Relaxed point defects in Zn3Al5InSe12 (C2)

Each is one defect in a periodic cell, named by the atoms that it adds and removes. Nearby atoms may have rearranged, and its site needn't be the most stable one. Unless it was free, the lattice is the bulk crystal's, which may come from another functional.

Zn in place of one Se atom (Al15In3Se35Zn10, charge +1, atomic moments summing to 0.5 μB), relaxed in r2SCAN+rVV10:
63
Lattice="0 -11.0731 0 -5.2219 -5.5366 -10.4983 10.5202 -5.5366 -5.2486" pbc="T T T"
Se 6.207 -12.659 -13.879
Zn 4.426 -19.359 -13.17
Al 4.41 -14.073 -13.154
Se 2.609 -12.637 -12.465
Se 2.672 -17.96 -12.175
Al 0.859 -13.976 -11.46
Se 5.485 -9.778 -11.537
Se 5.271 -15.451 -11.362
Se -3.452 -9.895 -11.326
Zn 0.914 -8.33 -11.349
Se -0.756 -12.459 -10.576
In 3.524 -11.046 -10.566
Se 7.73 -12.462 -10.528
Se -0.859 -6.915 -10.342
Se 1.816 -15.386 -9.721
Zn -2.6 -13.894 -9.668
Zn 6.148 -8.356 -9.707
Al 6.152 -13.999 -9.612
Se 1.541 -9.815 -9.512
Al -2.506 -8.444 -9.546
Se -4.335 -12.395 -8.87
Se 4.355 -6.848 -8.922
Al 8.646 -11.27 -8.668
Se 4.438 -12.61 -8.616
Al 0.134 -5.649 -8.499
Zn 2.946 -8.55 -8.065
Se 7.083 -15.391 -7.922
Al 2.634 -14.022 -7.93
Se -1.797 -15.416 -7.841
Se 6.898 -9.855 -7.85
Se -1.586 -9.815 -7.835
Se 0.827 -12.636 -7.163
Al -3.385 -11.217 -7.075
Al 5.328 -5.711 -7.099
Se 9.661 -12.417 -6.897
Al -0.934 -13.981 -6.184
Se 3.696 -9.806 -6.206
Al 7.849 -8.476 -6.167
Zn 0.924 -6.539 -6.177
Se 3.469 -15.455 -6.142
Zn 7.892 -13.884 -6.093
Zn -0.839 -8.349 -5.902
Se 5.982 -12.481 -5.308
Se 6.255 -6.933 -5.258
Se -2.493 -12.465 -5.22
In 1.705 -11.052 -5.235
Al 4.414 -14.009 -4.365
Se 8.75 -9.926 -4.428
Zn 4.402 -8.336 -4.411
Se -0.025 -4.405 -4.444
Se 8.552 -15.324 -4.269
Se -0.246 -9.889 -4.135
Se 2.53 -6.912 -3.723
Al 6.915 -11.254 -3.456
Se 2.678 -12.665 -3.357
Se 5.334 -4.335 -2.685
Se 5.142 -9.869 -2.614
Zn 0.86 -8.359 -2.584
Al 0.893 -3.011 -2.62
Al 3.524 -5.686 -1.907
Se -0.916 -1.606 -1.916
Se 1.995 -9.816 -0.997
In -0.002 -11.028 -0.021

Zn in place of one Se atom (Al15In3Se35Zn10, charge +3, atomic moments summing to 0.5 μB), relaxed in r2SCAN+rVV10:
63
Lattice="0 -11.0731 0 -5.2219 -5.5366 -10.4983 10.5202 -5.5366 -5.2486" pbc="T T T"
In 5.672 -12.157 -14.689
Se 6.109 -17.766 -14.073
Zn 4.414 -19.27 -13.282
Al 4.233 -14.09 -13.217
Se 2.405 -12.687 -12.481
Zn 6.864 -11.159 -12.45
Se 2.675 -17.937 -12.271
Al 7.035 -16.725 -12.218
Zn 0.875 -8.242 -11.61
Al 0.757 -14.137 -11.463
Se 5.175 -9.715 -11.453
Se 5.184 -15.352 -11.377
Se -3.225 -9.993 -11.28
Se -0.817 -12.595 -10.552
Se -1.086 -6.884 -10.559
Se 7.772 -12.488 -10.548
In 3.19 -11.153 -10.535
Al -1.424 -9.114 -9.86
Se 1.752 -15.487 -9.699
Al 6.045 -13.95 -9.619
Zn -2.773 -13.756 -9.639
Se 1.322 -9.611 -9.618
Zn 6.09 -8.314 -9.592
Se 4.283 -6.865 -8.94
Al 8.705 -11.092 -8.734
Al -0.03 -5.756 -8.717
Se 4.32 -12.579 -8.632
Se 7.063 -15.379 -8.016
Se -1.756 -15.283 -7.877
Al 2.576 -14.088 -7.89
Se 6.905 -9.826 -7.859
Zn 2.581 -8.249 -7.848
Se -1.62 -9.903 -7.685
Se 0.823 -12.607 -7.195
Al 5.298 -5.713 -7.151
Se 0.871 -6.83 -6.851
Se 3.705 -9.817 -6.377
Zn 7.933 -13.838 -6.307
Al 7.9 -8.428 -6.189
Se 3.462 -15.495 -6.148
Al -0.871 -13.89 -6.079
Zn -0.739 -8.38 -5.987
Se 6.033 -12.59 -5.365
In 1.777 -11.024 -5.262
Se 6.285 -6.898 -5.308
Se -2.56 -12.488 -5.164
Se 9.427 -15.249 -4.751
Se 8.661 -9.978 -4.482
Zn 4.418 -8.392 -4.538
Al 4.404 -14.059 -4.434
Se 0.053 -4.285 -4.381
Se -0.221 -9.885 -4.176
Se 2.596 -7.002 -3.705
Al 6.838 -11.266 -3.539
Se 2.732 -12.659 -3.392
Se 5.389 -4.393 -2.781
Se 5.026 -9.95 -2.67
Zn 0.803 -8.279 -2.702
Al 1.012 -3.004 -2.52
Al 3.61 -5.835 -1.971
Se -0.852 -6.77 -1.742
Se -0.628 -1.62 -1.484
Se 1.105 -9.709 -0.551

Zn in place of one Se atom (Al15In3Se35Zn10, charge -1, atomic moments summing to 0.5 μB), relaxed in r2SCAN+rVV10:
63
Lattice="0 -11.0731 0 -5.2219 -5.5366 -10.4983 10.5202 -5.5366 -5.2486" pbc="T T T"
Se 3.554 -15.426 -14.85
Al 1.737 -16.767 -13.934
Zn 6.199 -12.607 -13.558
Zn 4.383 -19.402 -13.199
Se 0.146 -9.876 -13.173
Al 4.41 -14.047 -12.936
Se 2.481 -12.687 -12.357
Se 2.703 -17.964 -12.156
Se 5.462 -9.843 -11.559
Al 0.771 -14.01 -11.377
Zn 0.97 -8.372 -11.357
Se -3.458 -9.861 -11.314
Se 5.213 -15.624 -11.219
Se 7.72 -12.532 -10.621
In 3.479 -11.071 -10.55
Se -0.868 -6.92 -10.584
Se -0.738 -12.426 -10.448
In -4.891 -5.487 -10.251
Se 1.768 -15.439 -9.654
Zn -2.629 -13.847 -9.726
Zn 6.14 -8.385 -9.705
Al 6.169 -14.085 -9.621
Al -2.548 -8.301 -9.581
Se 1.569 -9.795 -9.491
Se -4.387 -12.417 -8.87
Se 4.366 -6.94 -8.85
Al 8.651 -11.233 -8.762
Al -0.031 -5.724 -8.698
Se 4.454 -12.667 -8.642
Se -1.823 -15.408 -7.893
Se 7.129 -15.42 -7.909
Al 2.659 -14.062 -7.881
Se -1.654 -9.875 -7.943
Se 6.942 -9.839 -7.847
Zn 2.639 -8.339 -7.847
Se 0.861 -12.651 -7.151
Al -3.438 -11.235 -7.081
Al 5.364 -5.746 -7.092
Se 9.63 -12.374 -6.973
Se 0.903 -6.887 -6.888
Al -0.899 -14.013 -6.194
Se 3.724 -9.805 -6.229
Se 3.542 -15.456 -6.118
Zn 7.938 -13.892 -6.1
Al 7.928 -8.458 -6.131
Zn -0.852 -8.393 -6.142
Se -2.485 -12.507 -5.258
Se 6.024 -12.483 -5.274
In 1.753 -11.026 -5.225
Se 6.287 -6.953 -5.241
Al 4.442 -14.009 -4.353
Zn 4.392 -8.338 -4.407
Se -0.012 -4.369 -4.43
Se 8.625 -15.343 -4.334
Se -0.215 -9.771 -4.256
Se 2.647 -6.811 -3.646
Se 2.661 -12.689 -3.377
Zn 0.878 -8.227 -2.688
Se 5.148 -9.885 -2.603
Al 0.842 -2.995 -2.601
Al 3.566 -5.669 -1.81
Se -0.834 -1.542 -1.767
Se 2.003 -9.661 -1.123

Zn in place of one Se atom (Al15In3Se35Zn10, charge -3, atomic moments summing to 0.4 μB), loosely relaxed in r2SCAN+rVV10:
63
Lattice="0 -11.0731 0 -5.2219 -5.5366 -10.4983 10.5202 -5.5366 -5.2486" pbc="T T T"
In 5.366 -11.41 -15.209
Al 5.131 -13.728 -13.563
Zn 4.326 -19.351 -13.232
Se 2.663 -12.783 -12.464
Se 2.608 -17.936 -12.181
Al 0.857 -13.955 -11.481
Se 5.419 -9.773 -11.528
Se 5.31 -15.402 -11.423
Zn 0.821 -8.318 -11.367
Se -3.452 -9.897 -11.347
In 3.416 -11.134 -10.674
Se -0.773 -12.482 -10.527
Se 7.842 -12.549 -10.431
Se -1.079 -7.03 -10.447
Zn -2.708 -13.868 -9.767
Se 1.724 -15.441 -9.688
Zn 6.161 -8.376 -9.683
Al 6.138 -14.073 -9.648
Se 1.579 -9.782 -9.556
Al -2.935 -8.246 -9.16
Se 4.382 -6.884 -8.911
Se -4.379 -12.393 -8.812
Se 4.41 -12.666 -8.673
Al -0.083 -5.753 -8.738
Al 8.728 -11.234 -8.631
Se 7.096 -15.383 -7.916
Se -1.773 -15.325 -7.867
Al 2.637 -14.091 -7.919
Se -1.582 -9.94 -7.933
Se 6.909 -9.889 -7.873
Zn 2.64 -8.308 -7.925
Zn -3.673 -6.267 -7.647
Se 0.875 -12.656 -7.135
Al 5.349 -5.727 -7.11
Al -3.394 -11.197 -7.038
Se 9.681 -12.408 -6.862
Se 0.893 -6.893 -6.923
Se 3.716 -9.773 -6.284
Zn -0.819 -8.459 -6.154
Al 7.898 -8.499 -6.183
Se 3.511 -15.47 -6.131
Al -0.877 -13.992 -6.123
Zn 7.904 -13.861 -6.077
Se 5.952 -12.468 -5.292
Se 6.26 -6.965 -5.286
Se -2.482 -12.504 -5.211
In 1.789 -11.031 -5.229
Al 4.414 -14.019 -4.357
Se 8.706 -9.886 -4.435
Zn 4.385 -8.359 -4.41
Se 0.017 -4.391 -4.411
Se 8.52 -15.294 -4.304
Se -0.182 -9.8 -4.241
Se 2.592 -6.923 -3.636
Al 6.924 -11.174 -3.484
Se 2.653 -12.69 -3.374
Se 5.331 -4.362 -2.694
Se 5.093 -9.892 -2.589
Zn 0.885 -8.355 -2.553
Al 0.843 -3.024 -2.557
Al 3.498 -5.675 -1.854
Se -0.919 -1.583 -1.902
Se 1.785 -9.864 -0.928

Zn in place of one In atom (Al15In2Se36Zn10, charge -1), relaxed in r2SCAN+rVV10:
63
Lattice="0 -11.0731 0 -5.2219 -5.5366 -10.4983 10.5202 -5.5366 -5.2486" pbc="T T T"
Se 3.424 -20.95 -14.786
Al 1.724 -16.782 -13.925
Se 6.164 -12.587 -13.948
Zn 4.411 -19.425 -13.203
Al 4.452 -14.024 -13.158
Se 0.133 -9.876 -13.155
Se 2.62 -12.655 -12.392
Se 2.698 -17.977 -12.159
Se 5.5 -9.771 -11.501
Se 5.289 -15.432 -11.361
Al 0.866 -14.003 -11.411
Se -3.462 -9.9 -11.345
Zn 0.924 -8.348 -11.334
Zn -5.217 -16.523 -10.496
Se -0.732 -12.498 -10.483
Se 7.775 -12.465 -10.519
In 3.533 -11.01 -10.52
Se -0.967 -6.941 -10.51
Se 1.777 -15.447 -9.655
Zn -2.66 -13.936 -9.714
Zn 6.154 -8.347 -9.662
Al 6.196 -14.003 -9.6
Al -2.61 -8.422 -9.583
Se 1.567 -9.793 -9.492
Se -4.364 -12.413 -8.867
Se 4.382 -6.876 -8.871
Al 8.706 -11.242 -8.665
Al -0.054 -5.707 -8.669
Se 4.439 -12.651 -8.619
Se 7.115 -15.398 -7.915
Al 2.649 -14.065 -7.873
Se -1.648 -9.837 -7.917
Zn 2.658 -8.309 -7.874
Se -1.819 -15.396 -7.835
Se 6.95 -9.844 -7.826
Se 0.86 -12.649 -7.134
Al -3.405 -11.242 -7.087
Al 5.354 -5.713 -7.082
Se 9.663 -12.418 -6.886
Se 0.92 -6.88 -6.887
Se 3.737 -9.793 -6.255
Al -0.895 -14.004 -6.151
Al 7.91 -8.417 -6.17
Se 3.526 -15.451 -6.095
Zn -0.847 -8.345 -6.079
Zn 7.962 -13.942 -6.037
Se 6.037 -12.499 -5.268
Se -2.476 -12.467 -5.234
In 1.768 -11.007 -5.233
Se 6.27 -6.938 -5.236
Se 8.759 -9.895 -4.407
Zn 4.384 -8.345 -4.415
Se 0.012 -4.356 -4.387
Al 4.437 -14.004 -4.34
Se -0.201 -9.778 -4.241
Se 2.605 -6.901 -3.6
Se 2.68 -12.657 -3.366
Se 5.163 -9.874 -2.591
Zn 0.895 -8.352 -2.551
Al 0.848 -2.949 -2.591
Al 3.572 -5.714 -1.825
Se -0.863 -1.51 -1.806
Se 1.878 -9.873 -0.963

Al in place of one Se atom (Al16In3Se35Zn9, charge +1), loosely relaxed in r2SCAN+rVV10:
63
Lattice="0 -11.0731 0 -5.2219 -5.5366 -10.4983 10.5202 -5.5366 -5.2486" pbc="T T T"
Se 3.723 -21.203 -14.815
Se 3.787 -15.176 -14.766
Al 1.943 -16.716 -13.925
Zn 4.401 -19.48 -13.291
Al 4.58 -13.69 -12.844
Al 6.405 -11.717 -12.352
Se 2.497 -12.582 -12.319
Se 2.79 -18.048 -12.168
Al 0.784 -14.019 -11.415
Zn 0.962 -8.404 -11.413
Se 5.156 -15.477 -11.267
Se 5.344 -9.774 -11.332
Se -0.884 -6.92 -10.691
Se -0.782 -12.462 -10.494
Se 7.747 -12.588 -10.436
In 3.321 -11.111 -10.351
In -4.661 -5.968 -10.422
Zn -2.738 -13.868 -9.883
Al -2.828 -8.103 -9.933
Se 1.693 -15.477 -9.668
Al 6.094 -14.134 -9.498
Zn 6.248 -8.276 -9.49
Se 1.447 -9.73 -9.426
Se -4.417 -12.445 -8.912
Se 4.378 -6.887 -8.855
Al -0.096 -5.81 -8.767
Al 8.689 -11.205 -8.605
Se 4.393 -12.705 -8.532
Se -2.044 -9.512 -8.083
Se -2.051 -15.603 -7.924
Se 7.147 -15.483 -7.88
Al 2.58 -14.147 -7.856
Zn 2.665 -8.316 -7.846
Se 6.967 -9.834 -7.725
Se 0.729 -12.761 -7.207
Al -3.545 -11.167 -7.151
Al 5.353 -5.752 -7.037
Se 9.675 -12.475 -6.92
Se 0.898 -6.848 -6.924
Se 3.729 -9.851 -6.282
Zn -0.793 -8.414 -6.27
Al -1.04 -14.103 -6.222
Se 3.547 -15.454 -6.077
Al 7.995 -8.377 -6.092
Zn 8.094 -14.106 -6.007
Se -2.522 -12.466 -5.357
In 1.713 -11.064 -5.348
Se 6.26 -12.547 -5.239
Se 6.281 -6.963 -5.204
Se -0.067 -4.44 -4.508
Al 4.519 -13.965 -4.377
Se -0.257 -9.8 -4.387
Zn 4.4 -8.406 -4.43
Se 2.637 -6.901 -3.684
Se 2.678 -12.662 -3.479
Zn 0.863 -8.325 -2.751
Al 0.854 -2.999 -2.779
Se 5.271 -9.921 -2.659
Se 5.387 -4.359 -2.719
Se -0.854 -1.529 -1.985
Al 3.568 -5.698 -1.892
Se 2.012 -9.778 -1.198
Se 1.701 -4.347 -0.991

Al in place of one Se atom (Al16In3Se35Zn9, charge +3), loosely relaxed in r2SCAN+rVV10:
63
Lattice="0 -11.0731 0 -5.2219 -5.5366 -10.4983 10.5202 -5.5366 -5.2486" pbc="T T T"
Se 6.188 -12.647 -13.862
Zn 4.373 -19.397 -13.167
Al 4.392 -14.082 -13.164
Se 0.137 -9.856 -13.155
Se 2.574 -12.686 -12.446
Se 2.67 -17.949 -12.164
Se 5.484 -9.796 -11.553
Se 5.242 -15.463 -11.37
Al 0.831 -14.025 -11.44
Se -3.456 -9.883 -11.311
Zn 0.95 -8.318 -11.29
Se -0.796 -12.493 -10.598
Se 7.722 -12.467 -10.561
In 3.507 -11.05 -10.613
Se -0.796 -6.931 -10.177
Se 1.798 -15.436 -9.654
Zn -2.618 -13.933 -9.657
Zn 6.139 -8.382 -9.725
Al 6.098 -14.01 -9.622
Se 1.546 -9.846 -9.494
Al -2.536 -8.425 -9.517
Se -4.387 -12.464 -8.902
Se 4.352 -6.852 -8.942
Al 8.631 -11.319 -8.65
Se 4.44 -12.576 -8.627
Al 0.151 -5.645 -8.33
Zn 3.033 -8.626 -8.112
Al 2.626 -13.959 -7.983
Se 7.086 -15.371 -7.939
Se -1.631 -9.943 -7.905
Se 6.917 -9.867 -7.87
Se -1.8 -15.428 -7.778
Se 0.82 -12.613 -7.179
Al -3.475 -11.292 -7.104
Al 5.403 -5.778 -7.143
Se 9.662 -12.412 -6.875
Se 3.531 -15.39 -6.158
Al -0.964 -13.911 -6.202
Se 3.76 -9.841 -6.229
Al 7.873 -8.496 -6.171
Zn 7.895 -13.905 -6.069
Zn -1.347 -8.757 -5.844
Al 1.515 -5.809 -5.804
In 10.507 -16.548 -5.26
Se 5.995 -12.477 -5.317
In 1.756 -11.051 -5.28
Se 6.283 -6.934 -5.258
Se -2.53 -12.442 -5.212
Zn 4.477 -8.384 -4.459
Se 8.763 -9.943 -4.439
Se -0.021 -4.333 -4.412
Se 8.515 -15.364 -4.263
Al 4.454 -13.939 -4.273
Se -0.174 -9.866 -4.154
Se 2.538 -6.92 -3.756
Al 6.923 -11.25 -3.456
Se 2.688 -12.617 -3.335
Se 5.121 -9.888 -2.62
Al 0.921 -2.938 -2.552
Zn 0.82 -8.358 -2.537
Al 3.538 -5.628 -1.885
Se -0.928 -1.58 -1.923
Se 1.999 -9.831 -1.012

Al in place of one Se atom (Al16In3Se35Zn9, charge -1), loosely relaxed in r2SCAN+rVV10:
63
Lattice="0 -11.0731 0 -5.2219 -5.5366 -10.4983 10.5202 -5.5366 -5.2486" pbc="T T T"
In 5.491 -10.942 -15.335
Se 3.569 -15.396 -14.852
Al 1.738 -16.735 -13.926
Al 6.407 -12.379 -13.347
Zn 4.339 -19.373 -13.213
Se 0.135 -9.878 -13.158
Al 4.456 -13.951 -12.983
Se 2.473 -12.68 -12.37
Se 2.699 -17.926 -12.141
Se 5.436 -9.861 -11.581
Al 0.777 -14.017 -11.377
Zn 0.972 -8.353 -11.369
Se 5.23 -15.6 -11.291
Se -3.44 -9.839 -11.234
Se 7.71 -12.565 -10.691
Se -0.875 -6.959 -10.555
In 3.454 -11.087 -10.549
Se -0.737 -12.448 -10.445
Se 1.778 -15.445 -9.654
Zn -2.632 -13.871 -9.746
Zn 6.13 -8.404 -9.703
Al 6.146 -14.105 -9.649
Se 1.578 -9.777 -9.497
Al -2.474 -8.336 -9.369
Se -4.381 -12.442 -8.862
Se 4.368 -6.933 -8.869
Al 8.653 -11.205 -8.803
Se 4.454 -12.678 -8.654
Al -0.018 -5.743 -8.706
Se -1.806 -15.417 -7.886
Se 7.122 -15.406 -7.926
Al 2.665 -14.08 -7.875
Se -1.534 -10.035 -7.907
Se 6.936 -9.849 -7.857
Zn 2.642 -8.326 -7.842
Se 0.88 -12.664 -7.143
Al -3.411 -11.268 -7.076
Al 5.366 -5.744 -7.103
Se 9.602 -12.365 -7.017
Se 0.891 -6.901 -6.876
Al -0.882 -14.015 -6.176
Se 3.709 -9.783 -6.212
Zn -0.825 -8.471 -6.151
Se 3.556 -15.457 -6.109
Zn 7.876 -13.823 -6.132
Al 7.931 -8.45 -6.142
Se 5.984 -12.427 -5.269
Se 6.268 -6.968 -5.254
Se -2.495 -12.538 -5.234
In 1.754 -11.037 -5.208
Zn 4.357 -8.322 -4.373
Se 0.005 -4.348 -4.399
Se 8.491 -15.253 -4.34
Al 4.447 -14 -4.337
Se -0.21 -9.788 -4.224
Se 2.62 -6.8 -3.605
Se 2.664 -12.692 -3.359
Zn 0.882 -8.248 -2.651
Se 5.128 -9.886 -2.585
Al 0.858 -2.983 -2.523
Al 3.544 -5.648 -1.773
Se -0.818 -1.523 -1.701
Se 1.922 -9.724 -1.076

Al in place of one Se atom (Al16In3Se35Zn9, charge -3), relaxed in r2SCAN+rVV10:
63
Lattice="0 -11.0731 0 -5.2219 -5.5366 -10.4983 10.5202 -5.5366 -5.2486" pbc="T T T"
In 5.525 -11.426 -15.267
Zn 4.347 -19.388 -13.264
Al 5.01 -13.721 -13.336
Al 6.621 -11.849 -12.825
Se 2.597 -12.781 -12.438
Se 2.663 -17.954 -12.193
Al 0.817 -13.977 -11.454
Se 5.428 -9.743 -11.472
Se 5.28 -15.495 -11.379
Zn 0.862 -8.308 -11.371
Se -3.453 -9.876 -11.338
In 3.424 -11.145 -10.665
Se -0.777 -12.479 -10.507
Se -1.027 -7.029 -10.484
Se 7.846 -12.551 -10.428
Zn -2.703 -13.89 -9.782
Se 1.714 -15.445 -9.669
Al 6.137 -14.095 -9.662
Se 1.588 -9.786 -9.554
Zn 6.182 -8.337 -9.629
Al -3.003 -8.145 -9.196
Se 4.373 -6.889 -8.874
Se -4.37 -12.42 -8.827
Se 4.423 -12.678 -8.682
Al -0.091 -5.777 -8.739
Al 8.73 -11.234 -8.614
Se -1.633 -9.913 -7.969
Se -1.796 -15.357 -7.856
Se 7.097 -15.394 -7.917
Al 2.639 -14.086 -7.913
Zn 2.64 -8.331 -7.903
Se 6.928 -9.876 -7.84
Se 0.873 -12.653 -7.139
Al -3.393 -11.213 -7.054
Al 5.349 -5.722 -7.088
Se 9.682 -12.415 -6.85
Se 0.895 -6.9 -6.918
Se 3.721 -9.789 -6.263
Zn -0.818 -8.48 -6.193
Se 3.517 -15.453 -6.12
Al -0.875 -14 -6.136
Zn 7.922 -13.903 -6.062
Al 7.919 -8.483 -6.148
Se 5.991 -12.476 -5.281
Se 6.264 -6.963 -5.268
Se -2.464 -12.499 -5.216
In 1.78 -11.034 -5.222
Se 8.745 -9.86 -4.395
Zn 4.388 -8.361 -4.398
Se 0.011 -4.392 -4.408
Se 8.594 -15.363 -4.331
Al 4.431 -14.008 -4.346
Se -0.191 -9.79 -4.257
Se 2.613 -6.891 -3.638
Al 6.958 -11.174 -3.471
Se 2.655 -12.69 -3.375
Se 5.347 -4.357 -2.69
Se 5.106 -9.909 -2.594
Zn 0.889 -8.325 -2.594
Al 0.847 -3.023 -2.561
Se -0.897 -1.57 -1.872
Al 3.508 -5.658 -1.836
Se 1.842 -9.829 -1.01

Al in place of one Se atom (Al16In3Se35Zn9, charge +2, atomic moments summing to 0.4 μB), relaxed in r2SCAN+rVV10:
63
Lattice="0 -11.0731 0 -5.2219 -5.5366 -10.4983 10.5202 -5.5366 -5.2486" pbc="T T T"
Se 6.185 -12.647 -13.866
Zn 4.398 -19.396 -13.167
Al 4.383 -14.066 -13.159
Se 0.151 -9.86 -13.136
Se 2.595 -12.624 -12.447
Se 2.678 -17.96 -12.172
Al 0.854 -13.98 -11.464
Se 5.468 -9.801 -11.529
Se 5.246 -15.449 -11.367
Se -3.444 -9.892 -11.297
Zn 0.928 -8.294 -11.285
Se 7.742 -12.467 -10.565
Se -0.745 -12.477 -10.525
In 3.485 -11.017 -10.54
Se -0.831 -6.893 -10.238
Se 1.81 -15.397 -9.727
Zn -2.635 -13.885 -9.675
Zn 6.128 -8.368 -9.716
Al 6.121 -14.003 -9.621
Al -2.526 -8.406 -9.529
Se 1.528 -9.783 -9.449
Se -4.391 -12.413 -8.888
Se 4.33 -6.866 -8.921
Al 8.655 -11.3 -8.671
Se 4.432 -12.603 -8.612
Al 0.106 -5.527 -8.415
Al 2.619 -14.017 -7.963
Se 7.084 -15.379 -7.936
Se -1.622 -9.893 -7.885
Se 6.919 -9.872 -7.876
Zn 2.887 -8.501 -7.949
Se -1.877 -15.379 -7.822
Se 0.828 -12.641 -7.156
Al -3.45 -11.263 -7.083
Al 5.37 -5.758 -7.136
Se 9.662 -12.42 -6.892
Se 3.469 -15.486 -6.163
Al -0.963 -13.955 -6.198
Se 3.769 -9.845 -6.206
Al 7.861 -8.496 -6.178
Zn 7.893 -13.9 -6.081
Al 1.402 -6.164 -6.038
Zn -1.154 -8.628 -5.871
Se 5.973 -12.508 -5.302
In 1.77 -11.07 -5.254
Se 6.278 -6.936 -5.269
Se -2.516 -12.451 -5.206
Se -0.002 -4.421 -4.472
Se 8.747 -9.936 -4.432
Zn 4.452 -8.368 -4.419
Se 8.544 -15.357 -4.28
Al 4.429 -14.016 -4.301
Se -0.163 -9.868 -4.14
Se 2.607 -6.897 -3.658
Al 6.911 -11.261 -3.451
Se 2.688 -12.672 -3.337
Se 5.132 -9.884 -2.603
Zn 0.88 -8.324 -2.563
Al 0.918 -3.02 -2.596
Se -0.909 -1.627 -1.94
Al 3.576 -5.651 -1.825
Se 2.001 -9.815 -1.011
In 0 -11.031 -0.038

Al in place of one Se atom (Al16In3Se35Zn9, charge -2, atomic moments summing to 0.4 μB), loosely relaxed in r2SCAN+rVV10:
63
Lattice="0 -11.0731 0 -5.2219 -5.5366 -10.4983 10.5202 -5.5366 -5.2486" pbc="T T T"
In 5.471 -11.11 -15.379
Al 1.728 -16.733 -13.94
Al 6.455 -12.283 -13.278
Zn 4.348 -19.373 -13.212
Se 0.135 -9.882 -13.169
Al 4.59 -13.915 -13.102
Se 2.515 -12.718 -12.395
Se 2.684 -17.926 -12.155
Se 5.442 -9.79 -11.532
Al 0.795 -14.008 -11.398
Zn 0.945 -8.34 -11.362
Se 5.26 -15.566 -11.311
Se -3.448 -9.866 -11.29
In 3.467 -11.098 -10.598
Se -0.749 -12.461 -10.47
Se 7.783 -12.533 -10.532
Se -0.918 -6.986 -10.542
Se 1.751 -15.449 -9.655
Zn -2.651 -13.89 -9.746
Zn 6.147 -8.369 -9.68
Al 6.161 -14.083 -9.648
Se 1.587 -9.793 -9.52
Al -2.636 -8.315 -9.365
Se -4.372 -12.432 -8.85
Se 4.368 -6.913 -8.854
Se 4.44 -12.677 -8.664
Al 8.694 -11.233 -8.689
Al -0.06 -5.755 -8.713
Se -1.805 -15.393 -7.87
Se 7.113 -15.392 -7.91
Al 2.653 -14.078 -7.889
Se -1.559 -9.996 -7.92
Zn 2.632 -8.331 -7.865
Se 6.932 -9.857 -7.842
Se 0.879 -12.659 -7.13
Al -3.398 -11.254 -7.067
Al 5.363 -5.729 -7.088
Se 9.656 -12.369 -6.897
Se 0.887 -6.9 -6.892
Al -0.882 -14.016 -6.158
Se 3.713 -9.79 -6.236
Zn -0.845 -8.452 -6.151
Al 7.918 -8.457 -6.153
Se 3.541 -15.451 -6.109
Zn 7.891 -13.834 -6.1
Se 5.971 -12.436 -5.273
Se -2.473 -12.516 -5.222
In 1.762 -11.027 -5.207
Se 6.275 -6.956 -5.248
Se 8.758 -9.867 -4.379
Zn 4.384 -8.343 -4.394
Se 0.013 -4.371 -4.396
Se 8.518 -15.275 -4.331
Al 4.436 -14.001 -4.336
Se -0.204 -9.778 -4.23
Se 2.633 -6.835 -3.63
Se 2.661 -12.685 -3.358
Se 5.12 -9.893 -2.587
Zn 0.88 -8.252 -2.634
Al 0.851 -2.997 -2.549
Al 3.54 -5.66 -1.803
Se -0.866 -1.54 -1.803
Se 1.897 -9.744 -1.068

Al in place of one Zn atom (Al16In3Se36Zn8, charge +1), relaxed in r2SCAN+rVV10:
63
Lattice="0 -11.0731 0 -5.2219 -5.5366 -10.4983 10.5202 -5.5366 -5.2486" pbc="T T T"
Se 3.371 -20.831 -14.729
Se 6.116 -17.984 -14.087
Al 1.719 -16.762 -13.96
Se 6.218 -12.652 -13.849
Se 0.132 -9.875 -13.161
Al 4.417 -19.389 -13.129
Al 4.415 -14.064 -13.131
Se 2.614 -12.651 -12.41
Se 2.711 -17.995 -12.175
Se 5.455 -9.754 -11.522
Al 0.866 -14.005 -11.403
Se 5.277 -15.444 -11.337
Se -3.468 -9.92 -11.342
Zn 0.891 -8.391 -11.322
In -5.184 -16.591 -10.511
Se -0.722 -12.478 -10.474
Se 7.771 -12.465 -10.533
In 3.491 -11.056 -10.493
Se -0.968 -6.941 -10.528
Se 1.78 -15.453 -9.665
Zn -2.586 -13.92 -9.677
Al 6.205 -13.995 -9.59
Al -2.555 -8.472 -9.603
Zn 6.163 -8.316 -9.639
Se 1.569 -9.779 -9.472
Se 4.378 -6.873 -8.87
Al 8.708 -11.244 -8.684
Al -0.042 -5.718 -8.672
Se 4.449 -12.649 -8.608
Se 7.123 -15.406 -7.905
Al 2.647 -14.068 -7.877
Se -1.645 -9.879 -7.918
Se 6.93 -9.865 -7.852
Se -1.824 -15.409 -7.843
Zn 2.67 -8.303 -7.844
Se 0.86 -12.645 -7.151
Al 5.342 -5.71 -7.074
Al -3.412 -11.227 -7.046
Se 9.668 -12.414 -6.891
Se 0.914 -6.888 -6.883
Se 3.753 -9.798 -6.25
Al -0.881 -14.004 -6.168
Al 7.849 -8.457 -6.167
Se 3.52 -15.447 -6.095
Zn 7.888 -13.862 -6.118
Zn -0.849 -8.35 -6.084
Se 6.008 -12.479 -5.276
In 1.766 -11.004 -5.256
Se -2.474 -12.481 -5.234
Se 6.28 -6.93 -5.227
Se 8.774 -9.911 -4.422
Zn 4.385 -8.352 -4.414
Se 0.013 -4.371 -4.41
Al 4.417 -14.003 -4.341
Se -0.213 -9.794 -4.246
Se 2.619 -6.885 -3.628
Se 2.673 -12.648 -3.364
Se 5.174 -9.881 -2.584
Zn 0.877 -8.304 -2.648
Al 0.885 -2.993 -2.628
Se -0.916 -1.571 -1.901
Al 3.574 -5.724 -1.835
Se 1.967 -9.783 -1.023
